Relaxed surfaces of AcTh3Ru4 (Pm)

Miller indices refer to the conventional cell with roughly a = 7.4 Å, b = 4.0 Å, c = 6.3 Å, beta = 90.1°. A slab's termination, or an adsorbate's site, needn't be the most stable one. Unless it was free, the lattice is the bulk crystal's, which may come from another functional.

A (001) slab (3 Ac, 12 Ru and 9 Th atoms), relaxed in r2SCAN with the first 8 atoms held:
24
Lattice="4.1378 0 0 0 7.4147 0 0 0 31.8658" pbc="T T F"
Ru 2.069 3.933 13.926
Ac 0 6.271 13.94
Th 0 2.617 15.024
Ru 2.069 0.88 15.061
Ru 0 7.194 16.93
Th 2.069 5.208 16.971
Th 2.069 1.568 17.936
Ru 0 3.54 17.94
Ac 0 6.305 7.841
Ru 2.069 4.158 8.362
Th 0 2.527 9.032
Ru 2.069 0.709 9.098
Th 2.069 5.126 10.876
Ru 0 7.189 10.877
Th 2.069 1.471 11.929
Ru 0 3.345 11.963
Ru 2.069 4.198 19.909
Ac 0 6.376 19.975
Th 0 2.751 21.008
Ru 2.069 0.88 21.119
Th 2.069 5.334 23.013
Ru 0 7.311 22.959
Ru 0 3.541 23.718
Th 2.069 1.585 23.845

A (001) slab (3 Ac, 12 Ru and 9 Th atoms), relaxed in r2SCAN with the first 8 atoms held:
24
Lattice="4.1378 0 0 0 7.4147 0 0 0 32.0091" pbc="T T F"
Ru 0 7.194 13.926
Th 2.069 5.208 13.967
Th 2.069 1.568 14.932
Ru 0 3.54 14.936
Ru 2.069 4.065 16.948
Ac 0 6.402 16.962
Th 0 2.749 18.046
Ru 2.069 1.012 18.083
Th 2.069 5.053 8.004
Ru 0 6.842 8.242
Th 2.069 1.471 8.838
Ru 0 3.433 8.908
Ru 2.069 3.881 10.881
Ac 0 6.284 10.967
Th 0 2.596 11.993
Ru 2.069 0.891 12.055
Ru 0 7.173 19.891
Th 2.069 5.321 19.993
Th 2.069 1.596 20.902
Ru 0 3.78 20.919
Ru 2.069 4.198 22.889
Ac 0 6.485 23.18
Ru 2.069 1.284 23.534
Th 0 2.884 23.899

A (101) slab (6 Ac, 24 Ru and 18 Th atoms), relaxed in r2SCAN with the first 16 atoms held:
48
Lattice="8.2755 0 0 4.1378 9.6571 0 0 0 28.4083" pbc="T T F"
Th 6.207 5.106 12.527
Th 10.344 5.106 12.527
Th 4.138 8.346 12.622
Th 8.276 8.346 12.622
Ru 2.069 0.023 13.735
Ru 6.207 0.023 13.735
Ac 4.138 2.305 14.122
Ac 8.276 2.305 14.122
Ru 4.138 5.805 14.324
Ru 8.276 5.805 14.324
Ru 2.069 4.14 15.569
Ru 6.207 4.14 15.569
Th 6.207 7.349 15.552
Th 10.344 7.349 15.552
Ru 4.138 9.374 15.882
Ru 8.276 9.374 15.882
Th 4.137 2.526 8.121
Th 8.277 2.525 8.121
Th 6.207 8.868 8.157
Th 10.345 8.861 8.159
Ru 2.07 3.724 9.165
Ru 6.206 3.724 9.152
Ac 4.142 6.016 9.441
Ac 8.272 6.015 9.44
Ru 4.137 9.622 9.59
Ru 8.275 9.623 9.589
Ru 6.208 7.844 10.747
Ru 10.344 7.846 10.743
Th 2.069 1.512 10.992
Th 6.207 1.511 10.991
Ru 4.144 3.57 11.283
Ru 8.27 3.562 11.279
Th 6.201 1.177 17.032
Th 2.117 1.274 17.051
Th 8.187 4.496 17.214
Th 4.166 4.583 17.225
Ru 10.297 5.904 18.186
Ru 6.216 6.232 18.476
Ru 8.246 2.066 19.069
Ac 4.172 8.086 19.061
Ac 8.225 8.157 19.094
Ru 4.326 2.085 19.323
Ru 6.186 0.578 19.718
Ru 2.141 1.455 19.821
Ru 4.995 4.343 19.907
Ru 7.956 4.729 19.975
Th 2.202 4.283 20.396
Th 6.814 2.735 21.244

A (111) slab (4 Ac, 16 Ru and 12 Th atoms), relaxed in r2SCAN with the first 12 atoms held:
32
Lattice="7.311 0 0 2.2083 8.1989 0 0 0 28.026" pbc="T T F"
Th 7.808 2.14 12.196
Ru 4.411 7.622 12.207
Ac 3.294 4.765 12.784
Ru 8.884 7.816 12.919
Th 6.944 5.786 13.263
Ru 5.775 3.261 13.958
Ru 3.084 1.947 14.069
Th 4.122 7.846 14.869
Th 5.466 0.683 15.28
Ru 2.069 6.164 15.291
Ac 0.952 3.307 15.869
Ru 6.542 6.359 16.004
Ru 8.494 4.589 8.427
Th 6.963 2.467 8.632
Th 3.067 3.174 9.086
Ru 4.879 1.042 9.262
Ac 5.626 6.314 9.449
Ru 1.73 0.905 9.917
Th 9.213 7.289 10.222
Ru 5.439 3.459 10.769
Ru 7.921 4.868 10.922
Th 4.299 1.118 11.856
Th 4.555 4.319 16.281
Ru 0.53 0.415 17.07
Ru 3.198 1.627 17.138
Th 1.772 6.415 18.026
Ru 7.163 4.796 18.306
Th 5.417 7.432 18.317
Ru 4.342 4.89 18.88
Ac 6.142 2.092 19.116
Th 2.486 3.224 19.374
Ru 1.586 0.959 19.521
